Relaxed structures: P3121 BaZnO2(01-12) on Pbca PdSe2(001)

1 cell of BaZnO2(01-12) on 2 of PdSe2(001), with [2-1-10] along [100]; the film is strained by −1.5% and −3.0% in the plane and +2.2% along its normal. The learned potential PET-MAD placed the film on the substrate, for up to three pairs of terminations. DFT then relaxed up to 6 Å on each side of the interface, with the rest of the substrate held and the rest of the film rigid, and the same atoms of each slab alone.

The interface (21 Ba, 42 O, 24 Pd, 48 Se and 21 Zn atoms), relaxed in r2SCAN+rVV10:
156
Lattice="5.7768 0 0 0 11.8019 0 0 0 56" pbc="T T F"
Se 3.528 2.279 7.288
Se 5.144 5.23 7.288
Se 3.528 8.18 7.288
Se 5.144 11.131 7.288
Pd 2.916 0.036 8.073
Pd 5.754 2.988 8.078
Pd 2.916 5.937 8.073
Pd 5.754 8.889 8.078
Se 0.643 0.716 8.732
Se 2.252 3.667 8.733
Se 0.643 6.617 8.732
Se 2.252 9.568 8.733
Se 3.531 0.692 11.099
Se 5.135 3.641 11.1
Se 3.531 6.592 11.099
Se 5.135 9.542 11.1
Pd 0 0 11.804
Pd 2.888 2.95 11.804
Pd 0 5.901 11.804
Pd 2.888 8.851 11.804
Se 0.646 2.25 12.526
Se 2.242 5.2 12.526
Se 0.646 8.151 12.526
Se 2.242 11.101 12.526
Se 3.534 2.25 14.954
Se 5.131 5.2 14.954
Se 3.534 8.151 14.954
Se 5.131 11.101 14.954
Pd 2.888 0 15.676
Pd 0 2.95 15.676
Pd 2.888 5.901 15.676
Pd 0 8.851 15.676
Se 0.646 0.701 16.398
Se 2.242 3.651 16.398
Se 0.646 6.601 16.398
Se 2.242 9.552 16.398
Se 3.534 0.701 18.827
Se 5.131 3.651 18.827
Se 3.534 6.601 18.827
Se 5.131 9.552 18.827
Pd 0 0 19.549
Pd 2.888 2.95 19.549
Pd 0 5.901 19.549
Pd 2.888 8.851 19.549
Se 0.646 2.25 20.271
Se 2.242 5.2 20.271
Se 0.646 8.151 20.271
Se 2.242 11.101 20.271
Se 3.534 2.25 22.7
Se 5.131 5.2 22.7
Se 3.534 8.151 22.7
Se 5.131 11.101 22.7
Pd 2.888 0 23.421
Pd 0 2.95 23.421
Pd 2.888 5.901 23.421
Pd 0 8.851 23.421
Se 0.652 0.699 24.132
Se 2.237 3.647 24.129
Se 0.645 6.6 24.138
Se 2.244 9.547 24.142
Se 5.133 3.628 26.296
Se 3.698 0.657 26.43
Se 3.56 6.511 26.592
Se 5.164 9.457 26.593
Pd 2.92 2.872 27.052
Pd 0.006 5.806 27.234
Pd 0.125 11.722 27.239
Pd 2.922 8.76 27.269
Se 2.223 5.017 27.917
Se 2.362 11.046 27.853
Se 0.684 8.039 28.044
Se 0.85 2.09 28.153
O 1.899 1.682 29.644
O 5.476 4.54 30.104
Ba 4.373 10.544 30.422
Ba 4.208 2.536 30.476
Zn 1.399 4.858 30.616
Ba 4.264 6.55 30.601
O 1.854 10.211 30.684
Zn 1.151 8.528 30.771
Zn 1.534 0.308 30.906
O 1.701 6.796 30.925
O 5.576 0.559 31.658
O 2.657 4.221 31.825
O 5.332 8.788 31.991
O 2.75 0.484 32.462
Zn 4.448 0.818 33.247
O 4.606 6.187 33.267
Zn 3.872 4.465 33.387
Ba 1.421 2.489 33.462
Ba 1.412 6.469 33.501
Ba 1.28 10.391 33.486
O 4.639 2.768 33.607
Zn 4.495 8.117 33.618
O 2.827 8.504 34.442
O 5.365 0.134 34.781
O 2.506 4.696 34.961
O 5.702 8.168 35.268
O 1.754 2.043 36.123
Zn 1.619 8.549 36.053
Ba 4.318 2.38 36.215
Zn 0.921 0.37 36.282
Ba 4.206 6.273 36.282
Ba 4.316 10.163 36.343
O 1.755 10.498 36.44
Zn 1.617 3.99 36.507
O 5.703 4.378 37.292
O 2.505 7.845 37.6
O 5.395 0.585 37.819
O 2.814 4.058 38.127
Zn 4.507 4.438 38.912
O 4.643 9.734 38.982
Ba 1.317 2.162 39.141
Zn 3.809 8.061 39.141
Ba 1.43 10.071 39.074
Ba 1.428 6.053 39.202
O 4.643 6.388 39.299
Zn 4.506 11.681 39.366
O 2.815 0.267 40.151
O 5.393 3.734 40.459
O 2.506 8.276 40.678
O 5.702 11.749 40.986
Zn 1.619 0.327 41.771
O 1.754 5.623 41.84
Ba 4.318 5.96 41.932
Zn 0.921 3.95 41.999
Ba 4.206 9.854 42
Ba 4.316 1.942 42.06
O 1.755 2.277 42.157
Zn 1.617 7.571 42.225
O 5.703 7.958 43.009
O 2.505 11.426 43.317
O 5.399 4.167 43.511
O 2.817 7.653 43.81
O 4.643 1.528 44.707
Zn 4.485 7.978 44.652
Ba 1.379 9.664 44.745
Ba 1.45 1.908 44.805
Ba 1.313 5.711 44.846
Zn 3.821 11.662 44.881
O 4.567 9.939 45.019
Zn 4.533 3.505 45.094
O 2.812 3.904 45.714
O 5.221 7.289 46.279
O 2.55 0.05 46.466
O 5.766 3.621 46.68
Zn 1.084 7.57 47.365
O 1.58 9.313 47.388
Zn 1.668 3.956 47.512
Ba 4.178 9.536 47.582
Zn 1.226 11.251 47.61
O 1.818 5.967 47.674
Ba 4.242 1.694 47.757
Ba 4.306 5.396 48.058
O 5.446 11.434 48.46
O 2.946 3.47 48.754

The strained slab of P3121 BaZnO2(01-12) alone (21 Ba, 42 O and 21 Zn atoms), relaxed in r2SCAN+rVV10:
84
Lattice="5.7768 0 0 0 11.8019 0 0 0 33.6" pbc="T T F"
O 2.93 0.836 7.19
O 5.43 4.663 7.479
Ba 4.299 10.708 7.904
Ba 4.233 2.597 8.211
Zn 1.22 4.828 8.318
O 1.804 10.135 8.259
Zn 1.644 0.35 8.424
Ba 4.176 6.561 8.364
O 1.572 6.765 8.543
Zn 1.096 8.516 8.547
O 5.736 0.662 9.262
O 2.537 4.246 9.48
O 5.235 8.79 9.653
O 2.787 0.396 10.215
Zn 4.505 0.783 10.854
O 4.56 6.158 10.918
Ba 1.433 2.392 11.137
Zn 3.811 4.437 11.07
Ba 1.283 10.383 11.093
O 4.628 2.763 11.236
Ba 1.37 6.442 11.186
Zn 4.471 8.121 11.288
O 2.799 8.45 12.116
O 5.389 0.131 12.428
O 2.492 4.674 12.621
O 5.688 8.146 12.929
Zn 1.605 8.527 13.714
O 1.74 2.021 13.784
Zn 0.906 0.348 13.943
Ba 4.304 2.358 13.876
Ba 4.191 6.251 13.944
Ba 4.302 10.142 14.004
O 1.74 10.476 14.101
Zn 1.603 3.969 14.168
O 5.689 4.356 14.953
O 2.491 7.823 15.261
O 5.38 0.563 15.48
O 2.8 4.036 15.788
Zn 4.493 4.416 16.573
O 4.628 9.712 16.642
Ba 1.415 10.049 16.735
Ba 1.303 2.141 16.802
Zn 3.795 8.039 16.801
Ba 1.414 6.031 16.863
O 4.629 6.366 16.96
Zn 4.492 11.66 17.027
O 2.8 0.245 17.811
O 5.379 3.713 18.12
O 2.492 8.254 18.339
O 5.688 11.727 18.647
Zn 1.605 0.305 19.432
O 1.74 5.601 19.501
Ba 4.304 5.938 19.593
Ba 4.302 1.92 19.721
Zn 0.906 3.929 19.66
Ba 4.191 9.832 19.661
O 1.74 2.255 19.818
Zn 1.603 7.549 19.886
O 5.689 7.936 20.67
O 2.491 11.404 20.978
O 5.385 4.145 21.172
O 2.803 7.631 21.471
Zn 4.471 7.957 22.313
O 4.629 1.506 22.368
Ba 1.364 9.642 22.405
Ba 1.435 1.887 22.466
Ba 1.298 5.689 22.507
Zn 3.807 11.64 22.543
O 4.553 9.917 22.68
Zn 4.519 3.483 22.755
O 2.798 3.882 23.375
O 5.206 7.267 23.94
O 2.536 0.029 24.127
O 5.751 3.599 24.341
Zn 1.07 7.549 25.026
O 1.566 9.292 25.049
Zn 1.654 3.934 25.173
Ba 4.164 9.514 25.243
O 1.804 5.945 25.335
Zn 1.212 11.23 25.271
Ba 4.228 1.672 25.418
Ba 4.292 5.374 25.719
O 5.431 11.413 26.121
O 2.932 3.448 26.415
